Relaxed surfaces of CuTa7Sc4O24 (P2)

Miller indices refer to the conventional cell with roughly a = 14.4 Å, b = 5.7 Å, c = 5.1 Å, beta = 91.3°. A slab's termination, or an adsorbate's site, needn't be the most stable one. Unless it was free, the lattice is the bulk crystal's, which may come from another functional.

A (100) slab (4 Cu, 96 O, 16 Sc and 28 Ta atoms), relaxed in r2SCAN with the first 76 atoms held:
144
Lattice="5.116 0 0 0 11.4301 0 0 0 43.579" pbc="T T F"
Ta 4.968 1.85 14.62
Ta 2.41 3.853 14.62
Ta 4.968 7.565 14.62
Ta 2.41 9.568 14.62
O 3.328 2.239 15.657
O 0.767 3.472 15.656
O 3.328 7.954 15.657
O 0.767 9.187 15.656
O 0.609 0.668 15.885
O 3.173 5.032 15.887
O 0.609 6.383 15.885
O 3.173 10.747 15.887
Sc 2.361 0.986 17.005
Sc 4.902 4.716 17.018
Sc 2.361 6.701 17.005
Sc 4.902 10.431 17.018
O 1.528 5.041 18.118
O 1.528 10.756 18.118
O 4.098 0.668 18.154
O 4.098 6.384 18.154
O 1.369 2.236 18.321
O 1.369 7.951 18.321
O 3.92 3.453 18.397
O 3.92 9.168 18.397
Ta 4.868 1.901 19.384
Ta 2.244 3.874 19.407
Ta 4.868 7.616 19.384
Ta 2.244 9.589 19.407
O 0.643 3.493 20.347
O 0.643 9.208 20.347
O 3.148 2.166 20.501
O 3.148 7.881 20.501
O 2.935 5.129 20.646
O 2.935 10.844 20.646
O 0.627 0.851 20.696
O 0.627 6.566 20.696
Ta 2.263 0.888 21.79
Cu 4.821 4.489 21.79
Ta 2.263 6.603 21.79
Cu 4.821 10.204 21.79
O 3.898 0.851 22.883
O 1.59 5.129 22.933
O 3.898 6.566 22.883
O 1.59 10.844 22.933
O 1.377 2.166 23.078
O 1.377 7.881 23.078
O 3.882 3.493 23.232
O 3.882 9.208 23.232
Ta 4.773 1.901 24.195
Ta 2.282 3.874 24.172
Ta 4.773 7.616 24.195
Ta 2.282 9.589 24.172
O 0.605 3.453 25.182
O 0.605 9.168 25.182
O 3.156 2.236 25.258
O 3.156 7.951 25.258
O 0.427 0.668 25.425
O 0.427 6.384 25.425
O 2.997 5.041 25.461
O 2.997 10.756 25.461
Sc 2.165 0.986 26.574
Sc 4.739 4.716 26.561
Sc 2.165 6.701 26.574
Sc 4.739 10.431 26.561
O 3.916 0.668 27.694
O 1.352 5.032 27.692
O 3.916 6.383 27.694
O 1.352 10.747 27.692
O 1.197 2.239 27.923
O 3.758 3.472 27.923
O 1.197 7.954 27.923
O 3.758 9.187 27.923
Ta 4.673 1.85 28.959
Ta 2.115 3.853 28.959
Ta 4.673 7.565 28.959
Ta 2.115 9.568 28.959
Ta 2.854 6.799 8.017
Cu 4.851 10.441 8.187
O 4.45 0.759 8.446
O 2.11 5.237 8.444
O 1.656 10.628 8.435
O 4.54 6.371 8.605
O 3.881 8.813 8.569
O 1.678 2.416 8.755
O 1.53 7.908 8.784
O 4.254 3.497 8.853
Ta 0.051 1.938 9.617
Ta 2.451 9.678 9.719
Ta 2.648 3.705 9.817
Ta 5.048 7.584 10.086
O 0.789 9.211 10.78
O 3.509 2.28 10.908
O 3.377 7.92 10.897
O 0.745 0.674 11.046
O 0.998 3.482 10.955
O 3.292 10.776 11.002
O 3.324 5.095 11.093
O 0.759 6.369 11.169
Sc 2.419 1.058 12.132
Sc 5.018 4.598 12.171
Sc 5.006 10.57 12.216
Sc 2.508 6.598 12.315
O 1.655 10.742 13.336
O 4.18 0.688 13.351
O 1.629 5.025 13.382
O 4.23 6.352 13.389
O 1.489 2.234 13.592
O 4.043 3.458 13.593
O 1.498 7.938 13.589
O 4.055 9.191 13.571
O 3.027 2.223 29.99
O 0.47 3.476 30.009
O 3.036 7.95 29.987
O 0.482 9.173 29.986
O 0.295 0.636 30.19
O 2.87 5.027 30.243
O 0.345 6.403 30.228
O 2.896 10.74 30.197
Sc 2.017 0.883 31.264
Sc 4.635 4.855 31.363
Sc 2.106 6.773 31.447
Sc 4.623 10.313 31.408
O 3.766 0.654 32.41
O 3.78 6.389 32.533
O 1.201 10.81 32.486
O 1.233 5.061 32.577
O 3.527 9.197 32.624
O 1.148 2.205 32.682
O 1.016 7.995 32.671
O 3.736 3.496 32.799
Ta 4.593 1.869 33.493
Ta 1.877 9.42 33.762
Ta 2.074 3.963 33.861
Ta 4.474 7.653 33.962
O 0.271 9.212 34.726
O 2.995 2.193 34.795
O 2.847 8.131 34.824
O 5.101 0.656 34.974
O 0.644 3.098 35.01
O 2.869 4.913 35.144
O 0.075 6.474 35.133
O 2.415 10.952 35.135
Cu 4.79 4.726 35.392
Ta 1.671 1.084 35.562
